Relaxed crystal structures

RbBaNiH6 (F-43m), relaxed in r2SCAN:
{"group": "F-43m", "cell": {"a": 7.97}, "sites": [["Rb", "4a", 0, 0, 0], ["Ba", "4b", 0.5, 0.5, 0.5], ["Ni", "4c", 0.25, 0.25, 0.25], ["H", "24g", 0.0548, 0.25, 0.25]]}

Rb2CaNiH6 (Fm-3m), relaxed in r2SCAN:
{"group": "Fm-3m", "cell": {"a": 8.222}, "sites": [["Rb", "8c", 0.25, 0.25, 0.25], ["Ca", "4b", 0.5, 0.5, 0.5], ["Ni", "4a", 0, 0, 0], ["H", "24e", 0.2158, 0, 0]]}

RbY2H6 (I4/mmm), relaxed in r2SCAN:
{"group": "I4/mmm", "cell": {"a": 3.75, "c": 18.455}, "sites": [["Rb", "2a", 0, 0, 0], ["Y", "4e", 0, 0, 0.325], ["H", "4d", 0, 0.5, 0.25], ["H", "8g", 0, 0.5, 0.1137]]}

RbBaNi2H6 (Fm-3m), relaxed in r2SCAN:
{"group": "Fm-3m", "cell": {"a": 7.647}, "sites": [["Rb", "4a", 0, 0, 0], ["Ba", "4b", 0.5, 0.5, 0.5], ["Ni", "8c", 0.25, 0.25, 0.25], ["H", "24d", 0, 0.25, 0.25]]}

Rb2CaH4 (I4/mmm), relaxed in r2SCAN:
{"group": "I4/mmm", "cell": {"a": 4.481, "c": 14.775}, "sites": [["Ca", "2a", 0, 0, 0], ["Rb", "4e", 0, 0, 0.3524], ["H", "4c", 0, 0.5, 0], ["H", "4e", 0, 0, 0.1558]]}

Rb2Na5CaH4 (P4/mmm), relaxed in r2SCAN:
{"group": "P4/mmm", "cell": {"a": 4.453, "c": 17.34}, "sites": [["Ca", "1a", 0, 0, 0], ["H", "2f", 0, 0.5, 0], ["H", "2g", 0, 0, 0.1334], ["Rb", "2h", 0.5, 0.5, 0.1256], ["Na", "2g", 0, 0, 0.2719], ["Na", "2h", 0.5, 0.5, 0.3873], ["Na", "1b", 0, 0, 0.5]]}

Rb3Na8Ca2H7 (I4/mmm), relaxed in r2SCAN:
{"group": "I4/mmm", "cell": {"a": 4.462, "c": 55.589}, "sites": [["H", "2a", 0, 0, 0], ["Rb", "2b", 0, 0, 0.5], ["Ca", "4e", 0, 0, 0.041], ["H", "8g", 0, 0.5, 0.0407], ["H", "4e", 0, 0, 0.0824], ["Rb", "4e", 0, 0, 0.4202], ["Na", "4e", 0, 0, 0.1255], ["Na", "4e", 0, 0, 0.3385], ["Na", "4e", 0, 0, 0.196], ["Na", "4e", 0, 0, 0.2682]]}

Rb2K5CaH4 (P4/mmm), relaxed in r2SCAN:
{"group": "P4/mmm", "cell": {"a": 4.569, "c": 24.439}, "sites": [["Ca", "1a", 0, 0, 0], ["H", "2f", 0, 0.5, 0], ["H", "2g", 0, 0, 0.0939], ["Rb", "2h", 0.5, 0.5, 0.0872], ["K", "2g", 0, 0, 0.213], ["K", "2h", 0.5, 0.5, 0.3536], ["K", "1b", 0, 0, 0.5]]}

Rb3K8Ca2H7 (I4/mmm), relaxed in r2SCAN:
{"group": "I4/mmm", "cell": {"a": 4.552, "c": 79.879}, "sites": [["H", "2a", 0, 0, 0], ["Rb", "2b", 0, 0, 0.5], ["Ca", "4e", 0, 0, 0.0283], ["H", "8g", 0, 0.5, 0.0281], ["H", "4e", 0, 0, 0.057], ["Rb", "4e", 0, 0, 0.4452], ["K", "4e", 0, 0, 0.0937], ["K", "4e", 0, 0, 0.3632], ["K", "4e", 0, 0, 0.182], ["K", "4e", 0, 0, 0.2726]]}

Rb2K5BH4 (I-4m2), relaxed in PBEsol:
{"group": "I-4m2", "cell": {"a": 4.647, "c": 48.567}, "sites": [["B", "2a", 0, 0, 0], ["K", "2b", 0, 0, 0.5], ["H", "8i", 0.216, 0, 0.0148], ["Rb", "4e", 0, 0, 0.0745], ["K", "4e", 0, 0, 0.353], ["K", "4e", 0, 0, 0.2156]]}

RbK4BH4 (P-4m2), relaxed in PBEsol:
{"group": "P-4m2", "cell": {"a": 4.856, "c": 31.031}, "sites": [["B", "2g", 0, 0.5, 0.0543], ["Rb", "2g", 0, 0.5, 0.9443], ["H", "4k", 0.2082, 0.5, 0.0315], ["H", "4j", 0.2931, 0, 0.9225], ["K", "2g", 0, 0.5, 0.163], ["K", "2g", 0, 0.5, 0.7407], ["K", "2g", 0, 0.5, 0.3562], ["K", "2g", 0, 0.5, 0.5482]]}

Rb2K7(BH4)2 (I-4m2), relaxed in PBEsol:
{"group": "I-4m2", "cell": {"a": 4.837, "c": 56.746}, "sites": [["B", "4f", 0, 0.5, 0.0298], ["Rb", "4f", 0, 0.5, 0.9695], ["H", "8i", 0.2911, 0, 0.5172], ["H", "8i", 0.2924, 0, 0.9576], ["K", "4f", 0, 0.5, 0.0893], ["K", "4f", 0, 0.5, 0.8572], ["K", "4f", 0, 0.5, 0.1971], ["K", "2d", 0, 0.5, 0.75]]}

RbK4BH4 (I-4m2), relaxed in PBEsol:
{"group": "I-4m2", "cell": {"a": 4.811, "c": 32.045}, "sites": [["B", "2a", 0, 0, 0], ["Rb", "2b", 0, 0, 0.5], ["H", "8i", 0.2092, 0, 0.0223], ["K", "4e", 0, 0, 0.1056], ["K", "4e", 0, 0, 0.2986]]}

RbK4BH4 (Pmmn), relaxed in PBEsol:
{"group": "Pmmn", "origin": 2, "cell": {"a": 4.848, "b": 4.821, "c": 31.431}, "sites": [["B", "2a", 0.25, 0.25, 0.0535], ["Rb", "2a", 0.25, 0.25, 0.945], ["H", "4f", 0.4585, 0.25, 0.0309], ["H", "4e", 0.25, 0.4584, 0.0763], ["K", "2a", 0.25, 0.25, 0.1608], ["K", "2a", 0.25, 0.25, 0.743], ["K", "2a", 0.25, 0.25, 0.3546], ["K", "2a", 0.25, 0.25, 0.5486]]}

RbK3BH4 (P-4m2), relaxed in r2SCAN:
{"group": "P-4m2", "cell": {"a": 4.907, "c": 26.085}, "sites": [["B", "2g", 0, 0.5, 0.0658], ["Rb", "2g", 0, 0.5, 0.933], ["H", "4k", 0.2043, 0.5, 0.0388], ["H", "4j", 0.2968, 0, 0.9069], ["K", "2g", 0, 0.5, 0.1951], ["K", "2g", 0, 0.5, 0.6851], ["K", "2g", 0, 0.5, 0.4385]]}

RbK3BH4 (P-4m2), no spin, relaxed in r2SCAN:
{"group": "P-4m2", "cell": {"a": 4.726, "c": 28.226}, "sites": [["B", "2g", 0, 0.5, 0.0582], ["K", "2g", 0, 0.5, 0.9414], ["H", "4k", 0.2119, 0.5, 0.0333], ["H", "4j", 0.2892, 0, 0.9165], ["K", "2g", 0, 0.5, 0.1788], ["K", "2g", 0, 0.5, 0.7037], ["Rb", "2g", 0, 0.5, 0.4286]]}
